Relaxed structures: Im-3m V(100) on Pa-3 PdSb2(100)

5 cells of V(100) on 1 of PdSb2(100), with [012] along [010]; the film is strained by −2.5% and −2.5% in the plane and +2.6% along its normal. The learned potential PET-MAD placed the film on the substrate, for up to three pairs of terminations. DFT then relaxed up to 6 Å on each side of the interface, with the rest of the substrate held and the rest of the film rigid, and the same atoms of each slab alone.

The interface (Pd8Sb16V40), relaxed in r2SCAN+rVV10:
64
Lattice="6.4948 0 0 0 6.4948 0 0 0 38.4" pbc="T T F"
Sb 5.55 1.539 7.618
Sb 4.185 4.782 7.615
Pd 3.288 0.562 8.58
Pd 6.447 3.813 8.587
Sb 2.402 2.986 8.987
Sb 0.84 6.236 8.987
Sb 5.604 2.385 10.692
Sb 4.138 5.631 10.688
Pd 0.025 0.019 11.533
Pd 3.223 3.265 11.531
Sb 2.426 0.821 12.327
Sb 0.821 4.068 12.327
Sb 5.637 0.797 13.935
Sb 4.061 4.061 13.937
Pd 6.479 3.223 14.727
Pd 3.235 6.453 14.8
Sb 2.418 2.373 15.473
Sb 0.755 5.658 15.56
Sb 5.657 2.41 17.158
Sb 4.037 5.725 17.428
Pd 3.352 3.277 17.866
Pd 6.396 0.042 18.047
Sb 0.924 4.101 18.681
Sb 2.146 1.129 18.836
V 5.082 4.586 20.139
V 4.301 0.538 20.215
V 6.395 1.982 20.314
V 2.846 3.268 20.475
V 1.031 5.919 20.582
V 2.062 1.294 21.793
V 0.718 3.894 21.8
V 3.327 5.219 21.833
V 4.66 2.611 21.886
V 5.882 0.004 21.96
V 2.71 3.225 23.325
V 3.996 0.618 23.374
V 0.136 2.007 23.363
V 5.296 4.528 23.4
V 1.418 5.844 23.358
V 2.074 1.295 24.897
V 4.673 2.59 24.903
V 0.778 3.88 24.906
V 3.376 5.185 24.903
V 5.973 6.484 24.921
V 4.03 0.634 26.416
V 0.133 1.933 26.416
V 2.731 3.232 26.416
V 5.329 4.531 26.416
V 1.432 5.83 26.416
V 2.08 1.283 27.975
V 4.678 2.582 27.975
V 0.781 3.881 27.975
V 3.379 5.18 27.975
V 5.976 6.479 27.975
V 4.027 0.631 29.497
V 0.131 1.93 29.497
V 2.728 3.229 29.497
V 5.326 4.528 29.497
V 1.429 5.827 29.497
V 2.075 1.279 30.892
V 4.673 2.578 30.892
V 0.776 3.877 30.892
V 3.374 5.176 30.892
V 5.972 6.475 30.892

The strained slab of Im-3m V(100) alone (V40), relaxed in r2SCAN+rVV10:
40
Lattice="6.4948 0 0 0 6.4948 0 0 0 24" pbc="T T F"
V 4.038 0.631 6.809
V 0.142 1.93 6.809
V 2.739 3.229 6.809
V 5.338 4.527 6.809
V 1.44 5.827 6.809
V 2.094 1.28 8.168
V 4.692 2.579 8.168
V 0.795 3.878 8.168
V 3.393 5.177 8.168
V 5.991 6.476 8.168
V 4.045 0.63 9.678
V 0.148 1.929 9.678
V 2.745 3.228 9.678
V 5.343 4.527 9.678
V 1.447 5.826 9.678
V 2.098 1.28 11.243
V 4.696 2.579 11.243
V 0.799 3.878 11.243
V 3.397 5.177 11.243
V 5.995 6.476 11.243
V 4.048 0.63 12.742
V 0.151 1.929 12.742
V 2.749 3.228 12.742
V 5.347 4.527 12.742
V 1.45 5.826 12.742
V 2.098 1.279 14.3
V 4.695 2.578 14.3
V 0.799 3.877 14.3
V 3.397 5.176 14.3
V 5.994 6.475 14.3
V 4.045 0.627 15.823
V 0.148 1.926 15.823
V 2.746 3.225 15.823
V 5.344 4.524 15.823
V 1.447 5.823 15.823
V 2.093 1.275 17.218
V 4.691 2.574 17.218
V 0.794 3.873 17.218
V 3.392 5.172 17.218
V 5.989 6.471 17.218
